Relaxed structures: In0.5Ga0.5As/GaAs0.6875Sb0.3125 on In0.375Al0.625As(001)

Each layer is strained to the substrate's lattice, and an alloy is one quasirandom cell.

A superlattice of the two layers (As42Ga36In12Sb6), relaxed in r2SCAN:
96
Lattice="8.235 0 0 0 8.235 0 0 0 35.0419" pbc="T T T"
Ga 4.111 4.142 0.646
Ga 4.136 8.203 0.622
Ga 0 4.135 0.665
In 8.21 8.218 0.679
As 2.062 4.124 2.008
As 6.164 4.198 2.049
As 2.179 8.233 2.084
As 6.049 8.141 2.165
In 2.111 2.091 3.637
In 6.131 2.091 3.625
In 2.095 6.15 3.641
Ga 6.127 6.13 3.586
As 8.111 6.176 5.029
As 0.001 2.048 5.155
As 4.234 6.073 5.16
As 4.125 2.165 5.292
Ga 4.162 4.161 6.703
In 8.197 4.152 6.684
In 4.156 8.198 6.706
In 8.185 8.189 6.697
As 2.163 4.223 8.124
As 6.076 4.122 8.242
As 2.053 8.126 8.243
As 6.172 0.007 8.36
In 2.095 2.094 9.667
Ga 6.135 2.098 9.682
Ga 2.1 6.136 9.655
Ga 6.145 6.148 9.665
As 0.001 6.073 10.981
As 8.126 2.169 11.094
As 4.127 6.175 11.102
As 4.224 2.055 11.217
Ga 4.16 4.153 12.536
Ga 8.185 4.161 12.511
In 8.202 8.201 12.513
Ga 4.161 8.194 12.558
As 2.049 4.124 13.811
As 2.151 0 13.945
As 6.178 4.229 13.986
As 6.096 8.12 14.076
In 2.078 2.114 15.466
In 6.16 2.081 15.507
In 2.07 6.126 15.473
Ga 6.161 6.149 15.546
As 4.182 6.131 17.023
As 8.166 6.15 16.996
As 0.019 2.085 17.072
As 4.1 2.095 17.106
Ga 0.063 8.218 18.361
Ga 4.049 8.213 18.367
Ga 4.127 4.133 18.494
Ga 8.224 4.135 18.466
As 2.058 8.208 19.8
As 2.055 4.14 19.859
As 6.179 4.123 19.898
Sb 6.173 8.227 19.874
Ga 2.057 2.039 21.201
Ga 6.176 2.142 21.343
Ga 2.064 6.194 21.252
Ga 6.17 6.09 21.366
As 0.039 2.057 22.653
As 4.076 2.059 22.658
As 0.034 6.179 22.675
As 4.083 6.176 22.714
Ga 0.103 4.114 24.015
Ga 0.01 0.005 24.066
Ga 4.107 0.028 24.101
Ga 4.011 4.092 24.054
As 2.038 0.02 25.49
As 6.199 0.03 25.487
As 2.037 4.096 25.494
Sb 6.194 4.102 25.51
Ga 2.053 6.168 26.831
Ga 1.981 2.066 26.921
Ga 6.18 6.291 26.941
Ga 6.28 1.961 27.027
Sb 4.093 2.042 28.467
As 0.049 2.054 28.47
Sb 0.039 6.186 28.473
Sb 4.077 6.189 28.468
Ga 0.122 0.099 29.957
Ga 0.007 4.028 29.986
Ga 4.117 4.108 30.046
Ga 3.982 0.004 30.055
Sb 6.194 0.018 31.436
As 2.059 4.089 31.419
As 6.18 4.09 31.408
As 2.027 0.027 31.512
Ga 2.047 6.14 32.825
Ga 2.071 2.094 32.899
Ga 6.161 2.159 32.921
Ga 6.186 6.067 32.87
As 0.008 6.071 34.219
As 4.109 6.151 34.237
As 4.124 2.077 34.319
As 8.227 2.164 34.26
